Relaxed surfaces of RhPtNi2O8 (P2/m)

Miller indices refer to the conventional cell with roughly a = 4.5 Å, b = 6.1 Å, c = 4.4 Å, beta = 91.6°. A slab's termination, or an adsorbate's site, needn't be the most stable one. Unless it was free, the lattice is the bulk crystal's, which may come from another functional.

A (10-1) slab (6 Ni, 24 O, 3 Pt and 3 Rh atoms, net moment 2.1 μB), relaxed in RPBE:
36
Lattice="6.0839 0 0 0 6.2962 0 0 0 23.2802" pbc="T T F"
O 1.502 3.316 7.134
O 4.582 3.316 7.134
O 0 1.276 8.138
O 3.042 1.266 8.121
O 0 5.234 8.346
O 3.042 5.247 8.311
Pt 3.042 3.248 8.397
Rh 0 3.25 8.388
Ni 1.513 0.117 8.468
Ni 4.571 0.117 8.468
O 1.504 3.133 9.685
O 4.58 3.133 9.685
O 1.509 0.392 10.373
O 4.575 0.392 10.373
O 0 4.585 11.398
O 3.042 4.562 11.363
Rh 0 0.239 11.64
Pt 3.042 0.239 11.64
Ni 1.513 3.387 11.64
Ni 4.571 3.387 11.64
O 0 2.189 11.883
O 3.042 2.212 11.917
O 1.509 0.086 12.907
O 4.575 0.086 12.907
O 1.504 3.641 13.595
O 4.58 3.641 13.595
Ni 1.513 0.361 14.812
Ni 4.571 0.361 14.812
O 0 1.54 14.934
Rh 0 3.524 14.892
Pt 3.042 3.526 14.884
O 3.042 1.527 14.969
O 0 5.498 15.142
O 3.042 5.508 15.159
O 1.502 3.458 16.146
O 4.582 3.458 16.146

A (10-1) slab with OH added as an adsorbate (1 H, 6 Ni, 25 O, 3 Pt and 3 Rh atoms, net moment 2 μB), relaxed in RPBE with the first 20 atoms held:
38
Lattice="6.0839 0 0 0 6.2962 0 0 0 23.2802" pbc="T T F"
O 1.502 3.316 5.884
O 4.582 3.316 5.884
O 0 1.276 6.888
O 3.042 1.266 6.871
Pt 3.042 3.248 7.147
Rh 0 3.25 7.138
O 0 5.234 7.096
O 3.042 5.247 7.061
Ni 1.513 0.117 7.218
Ni 4.571 0.117 7.218
O 1.504 3.133 8.435
O 4.58 3.133 8.435
O 1.509 0.392 9.123
O 4.575 0.392 9.123
O 0 4.585 10.148
O 3.042 4.562 10.113
Rh 0 0.239 10.39
Pt 3.042 0.239 10.39
Ni 1.513 3.387 10.39
Ni 4.571 3.387 10.39
O 0 2.191 10.642
O 3.042 2.215 10.676
O 1.509 0.068 11.656
O 4.578 0.113 11.668
O 4.572 3.715 12.317
O 1.49 3.63 12.362
Ni 1.525 0.383 13.533
Ni 4.575 0.374 13.568
Rh 6.037 3.512 13.615
Pt 3.053 3.552 13.633
O 6.08 1.547 13.714
O 3.043 1.553 13.737
O 3.033 5.529 13.929
O 0.028 5.488 13.964
O 4.575 3.478 14.886
O 1.501 3.35 15.045
H 0.875 5.012 15.72
O 1.446 4.302 16.109

A (10-1) slab with OH added as an adsorbate (1 H, 6 Ni, 25 O, 3 Pt and 3 Rh atoms, net moment 1 μB), relaxed in RPBE with the first 20 atoms held:
38
Lattice="6.0839 0 0 0 6.2962 0 0 0 23.2802" pbc="T T F"
O 1.502 3.316 5.884
O 4.582 3.316 5.884
O 0 1.276 6.888
O 3.042 1.266 6.871
Pt 3.042 3.248 7.147
Rh 0 3.25 7.138
O 0 5.234 7.096
O 3.042 5.247 7.061
Ni 1.513 0.117 7.218
Ni 4.571 0.117 7.218
O 1.504 3.133 8.435
O 4.58 3.133 8.435
O 1.509 0.392 9.123
O 4.575 0.392 9.123
O 0 4.585 10.148
O 3.042 4.562 10.113
Rh 0 0.239 10.39
Pt 3.042 0.239 10.39
Ni 1.513 3.387 10.39
Ni 4.571 3.387 10.39
O 0 2.189 10.619
O 3.043 2.214 10.65
O 4.576 0.063 11.63
O 1.51 0.08 11.684
O 1.509 3.698 12.322
O 4.582 3.681 12.317
O 3.053 1.538 13.409
O 6.077 1.554 13.448
Ni 4.577 0.35 13.536
Ni 1.519 0.389 13.644
Rh 0.001 3.527 13.612
Pt 3.051 3.526 13.605
O 3.096 5.502 13.919
O 6.046 5.481 13.875
O 1.512 3.393 14.861
O 4.585 3.383 14.859
O 1.514 0.584 15.471
H 1.504 1.557 15.63

A (10-1) slab with O2H added as an adsorbate (1 H, 6 Ni, 26 O, 3 Pt and 3 Rh atoms, net moment 1.8 μB), relaxed in RPBE with the first 20 atoms held:
39
Lattice="6.0839 0 0 0 6.2962 0 0 0 23.2802" pbc="T T F"
O 1.502 3.316 5.884
O 4.582 3.316 5.884
O 0 1.276 6.888
O 3.042 1.266 6.871
Pt 3.042 3.248 7.147
Rh 0 3.25 7.138
O 0 5.234 7.096
O 3.042 5.247 7.061
Ni 1.513 0.117 7.218
Ni 4.571 0.117 7.218
O 1.504 3.133 8.435
O 4.58 3.133 8.435
O 1.509 0.392 9.123
O 4.575 0.392 9.123
O 0 4.585 10.148
O 3.042 4.562 10.113
Rh 0 0.239 10.39
Pt 3.042 0.239 10.39
Ni 1.513 3.387 10.39
Ni 4.571 3.387 10.39
O 0.003 2.189 10.645
O 3.041 2.214 10.684
O 1.508 0.075 11.662
O 4.576 0.096 11.661
O 1.493 3.679 12.356
O 4.597 3.671 12.352
Ni 1.582 0.43 13.534
Ni 4.522 0.427 13.538
Rh 0.006 3.412 13.641
Pt 3.047 3.589 13.644
O 0.009 1.529 13.664
O 3.048 1.602 13.767
O 0.003 5.496 14
O 3.047 5.577 13.957
O 1.493 3.495 14.912
O 4.604 3.495 14.908
H 0.009 5.461 14.977
O 0.708 0.54 17.506
O 1.635 1.116 18.061

A (10-1) slab with O2H added as an adsorbate (1 H, 6 Ni, 26 O, 3 Pt and 3 Rh atoms, net moment 2.1 μB), relaxed in RPBE with the first 20 atoms held:
39
Lattice="6.0839 0 0 0 6.2962 0 0 0 23.2802" pbc="T T F"
O 1.502 3.316 5.884
O 4.582 3.316 5.884
O 0 1.276 6.888
O 3.042 1.266 6.871
Pt 3.042 3.248 7.147
Rh 0 3.25 7.138
O 0 5.234 7.096
O 3.042 5.247 7.061
Ni 1.513 0.117 7.218
Ni 4.571 0.117 7.218
O 1.504 3.133 8.435
O 4.58 3.133 8.435
O 1.509 0.392 9.123
O 4.575 0.392 9.123
O 0 4.585 10.148
O 3.042 4.562 10.113
Rh 0 0.239 10.39
Pt 3.042 0.239 10.39
Ni 1.513 3.387 10.39
Ni 4.571 3.387 10.39
O -0.001 2.19 10.638
O 3.043 2.215 10.674
O 1.509 0.072 11.658
O 4.577 0.109 11.662
O 4.577 3.706 12.329
O 1.489 3.622 12.368
Ni 1.515 0.365 13.544
Ni 4.577 0.361 13.553
Pt 3.055 3.525 13.629
Rh 6.039 3.534 13.636
O 3.051 1.528 13.726
O 6.075 1.553 13.719
O 0.006 5.493 13.92
O 3.037 5.506 13.918
O 4.564 3.476 14.907
O 1.538 3.307 15.023
O 1.597 4.291 16.149
H 3.272 3.852 16.89
O 2.344 3.666 17.167

A (10-1) slab with O2H added as an adsorbate (1 H, 6 Ni, 26 O, 3 Pt and 3 Rh atoms, net moment 2 μB), relaxed in RPBE with the first 20 atoms held:
39
Lattice="6.0839 0 0 0 6.2962 0 0 0 23.2802" pbc="T T F"
O 1.502 3.316 5.884
O 4.582 3.316 5.884
O 0 1.276 6.888
O 3.042 1.266 6.871
Pt 3.042 3.248 7.147
Rh 0 3.25 7.138
O 0 5.234 7.096
O 3.042 5.247 7.061
Ni 1.513 0.117 7.218
Ni 4.571 0.117 7.218
O 1.504 3.133 8.435
O 4.58 3.133 8.435
O 1.509 0.392 9.123
O 4.575 0.392 9.123
O 0 4.585 10.148
O 3.042 4.562 10.113
Rh 0 0.239 10.39
Pt 3.042 0.239 10.39
Ni 1.513 3.387 10.39
Ni 4.571 3.387 10.39
O 0.001 2.19 10.638
O 3.041 2.215 10.675
O 1.507 0.113 11.663
O 4.575 0.077 11.658
O 1.508 3.687 12.333
O 4.595 3.624 12.369
Ni 4.569 0.357 13.545
Ni 1.507 0.36 13.555
Rh 0.046 3.518 13.638
Pt 3.03 3.527 13.632
O 3.041 1.532 13.743
O 6.083 1.545 13.734
O 0.006 5.486 13.913
O 3.038 5.51 13.91
O 1.52 3.452 14.91
O 4.552 3.606 15.037
O 4.505 2.529 16.071
H 2.859 2.934 16.895
O 3.798 3.073 17.163
